Relaxed structures from a DFT study of CF4 adsorbed on bare monoclinic ZrO2(-111)

They can include metastable forms and reference structures, such as a clean host or a free molecule. Learned potentials proposed many of the starting structures, and made any amorphous part.

A slab (CF4O72Zr36), relaxed in r2SCAN+rVV10 with the first 36 atoms held:
113
Lattice="11.9703 0 0 -4.9808 11.1149 0 0 0 26" pbc="T T F"
O 8.003 3.232 5
O 2.352 6.937 5
O -3.298 10.642 5
O 10.682 0.442 5.446
O 5.032 4.147 5.446
O -0.619 7.852 5.446
O 4.436 0.532 5.537
O -1.214 4.237 5.537
O 5.106 7.942 5.537
O 8.232 0.659 5.926
Zr 9.528 2.347 5.899
O 2.582 4.364 5.926
Zr 3.877 6.052 5.899
O -3.069 8.069 5.926
Zr -1.773 9.757 5.899
O 1.8 2.027 6.142
O 8.12 5.732 6.142
O 2.47 9.437 6.142
Zr 3.832 2.599 6.155
Zr -1.819 6.304 6.155
Zr 4.501 10.009 6.155
Zr 6.307 0.128 6.431
Zr 0.589 0.353 6.428
Zr 0.657 3.833 6.431
Zr 6.909 4.058 6.428
Zr 6.976 7.538 6.431
Zr 1.258 7.763 6.428
O 5.876 2.143 6.948
O 0.226 5.848 6.948
O 6.546 9.553 6.948
O -0.562 2.257 7.149
O 5.758 5.962 7.149
O 0.108 9.667 7.149
O 8.593 3.098 7.498
O 2.943 6.803 7.498
O -2.708 10.508 7.498
O 3.775 2.958 8.137
O -1.875 6.66 8.139
O 4.446 10.368 8.138
O 6.693 0.215 8.511
O 1.043 3.921 8.51
O 7.364 7.626 8.51
O 0.241 0.302 8.738
O 6.56 4.008 8.739
O 0.911 7.713 8.738
Zr -0.108 5.772 9.049
Zr 6.21 9.478 9.049
Zr 5.54 2.07 9.052
O 4.25 0.471 9.201
O -1.4 4.178 9.203
O 4.918 7.883 9.194
Zr -0.277 2.291 9.289
Zr 6.042 5.996 9.289
Zr 0.392 9.701 9.289
Zr 8.617 3.607 9.519
Zr 2.968 7.316 9.518
Zr -2.683 11.019 9.518
O 9.742 1.721 9.605
O 4.092 5.428 9.612
O -1.561 9.131 9.603
Zr 8.449 0.127 9.758
Zr 2.8 3.83 9.759
Zr -2.851 7.537 9.756
O 1.779 1.892 10.07
O 8.099 5.596 10.07
O 2.448 9.304 10.071
O 7.3 1.978 10.296
O 1.647 5.684 10.297
O -4.005 9.388 10.298
O 4.553 2.933 10.667
O -1.085 6.648 10.67
O 5.232 10.349 10.671
O -0.249 2.805 11.309
O 6.075 6.535 11.304
O 0.414 10.208 11.31
O 8.912 3.641 11.66
O 3.252 7.353 11.658
O -2.398 11.051 11.656
O 8.112 0.056 11.86
O 2.465 3.758 11.863
O -3.184 7.463 11.859
Zr 1.435 1.842 12.378
Zr 7.684 2.07 12.379
Zr 7.754 5.548 12.367
Zr 2.034 5.776 12.375
Zr 2.103 9.255 12.38
Zr -3.616 9.476 12.378
O 6.531 3.881 12.58
O 0.222 0.168 12.658
Zr 4.505 3.305 12.656
Zr -1.141 7.004 12.653
O 0.891 7.58 12.669
Zr 5.18 10.713 12.653
O 5.757 1.541 12.878
Zr -1.184 3.552 12.907
O 0.11 5.244 12.888
Zr 5.135 7.26 12.906
O 6.434 8.948 12.905
Zr -0.52 10.964 12.905
O 9.565 1.659 13.267
O 3.901 5.376 13.271
O -1.747 9.075 13.275
O 3.308 1.745 13.362
O -2.343 5.457 13.362
O 3.979 9.165 13.363
O 0.34 2.665 13.807
O 6.649 6.349 13.804
O 1.008 10.085 13.808
F 7.287 2.555 15.203
F 5.277 3.404 15.21
C 6.128 2.6 15.866
F 5.617 1.396 15.952
F 6.338 3.1 17.061

A slab (CF4O72Zr36), relaxed in r2SCAN+rVV10 with the first 36 atoms held:
113
Lattice="11.9703 0 0 -4.9808 11.1149 0 0 0 26" pbc="T T F"
O 8.003 3.232 5
O 2.352 6.937 5
O -3.298 10.642 5
O 10.682 0.442 5.446
O 5.032 4.147 5.446
O -0.619 7.852 5.446
O 4.436 0.532 5.537
O -1.214 4.237 5.537
O 5.106 7.942 5.537
O 8.232 0.659 5.926
Zr 9.528 2.347 5.899
O 2.582 4.364 5.926
Zr 3.877 6.052 5.899
O -3.069 8.069 5.926
Zr -1.773 9.757 5.899
O 1.8 2.027 6.142
O 8.12 5.732 6.142
O 2.47 9.437 6.142
Zr 3.832 2.599 6.155
Zr -1.819 6.304 6.155
Zr 4.501 10.009 6.155
Zr 6.307 0.128 6.431
Zr 0.589 0.353 6.428
Zr 0.657 3.833 6.431
Zr 6.909 4.058 6.428
Zr 6.976 7.538 6.431
Zr 1.258 7.763 6.428
O 5.876 2.143 6.948
O 0.226 5.848 6.948
O 6.546 9.553 6.948
O -0.562 2.257 7.149
O 5.758 5.962 7.149
O 0.108 9.667 7.149
O 8.593 3.098 7.498
O 2.943 6.803 7.498
O -2.708 10.508 7.498
O 3.774 2.955 8.138
O -1.875 6.658 8.139
O 4.445 10.367 8.139
O 6.693 0.215 8.511
O 1.043 3.921 8.511
O 7.363 7.625 8.51
O 0.241 0.302 8.738
O 6.56 4.007 8.738
O 0.911 7.712 8.738
Zr -0.109 5.772 9.05
Zr 6.21 9.478 9.049
Zr 5.54 2.07 9.052
O 4.252 0.471 9.208
O -1.4 4.177 9.207
O 4.919 7.883 9.198
Zr -0.277 2.29 9.289
Zr 6.041 5.995 9.288
Zr 0.392 9.7 9.289
Zr 8.617 3.605 9.519
Zr 2.967 7.315 9.518
Zr -2.684 11.018 9.518
O 9.741 1.721 9.604
O 4.089 5.428 9.607
O -1.563 9.13 9.599
Zr 8.448 0.127 9.759
Zr 2.8 3.83 9.759
Zr -2.851 7.537 9.756
O 1.779 1.892 10.071
O 8.098 5.595 10.071
O 2.449 9.303 10.07
O 7.3 1.979 10.298
O 1.646 5.683 10.299
O -4.005 9.387 10.298
O 4.557 2.942 10.666
O -1.084 6.65 10.671
O 5.233 10.351 10.671
O -0.251 2.799 11.31
O 6.069 6.521 11.305
O 0.408 10.189 11.312
O 8.905 3.64 11.662
O 3.249 7.35 11.658
O -2.399 11.05 11.657
O 8.11 0.053 11.861
O 2.465 3.756 11.864
O -3.186 7.46 11.858
Zr 1.433 1.84 12.38
Zr 7.683 2.067 12.383
Zr 7.753 5.546 12.366
Zr 2.034 5.773 12.378
Zr 2.1 9.252 12.382
Zr -3.617 9.474 12.378
O 6.533 3.877 12.617
O 0.222 0.165 12.663
Zr 4.506 3.298 12.656
Zr -1.142 7.002 12.654
O 0.892 7.576 12.68
Zr 5.179 10.711 12.652
O 5.75 1.53 12.843
Zr -1.185 3.549 12.907
O 0.107 5.24 12.883
Zr 5.132 7.257 12.906
O 6.431 8.945 12.898
Zr -0.521 10.961 12.903
O 9.567 1.654 13.264
O 3.9 5.375 13.274
O -1.75 9.07 13.276
O 3.307 1.744 13.365
O -2.345 5.455 13.364
O 3.978 9.162 13.363
O 0.339 2.664 13.809
O 6.652 6.355 13.803
O 1.008 10.088 13.81
F 7.389 2.616 15.152
F 5.311 3.282 15.269
C 6.48 3.233 15.919
F 6.888 4.445 16.188
F 6.317 2.539 17.024
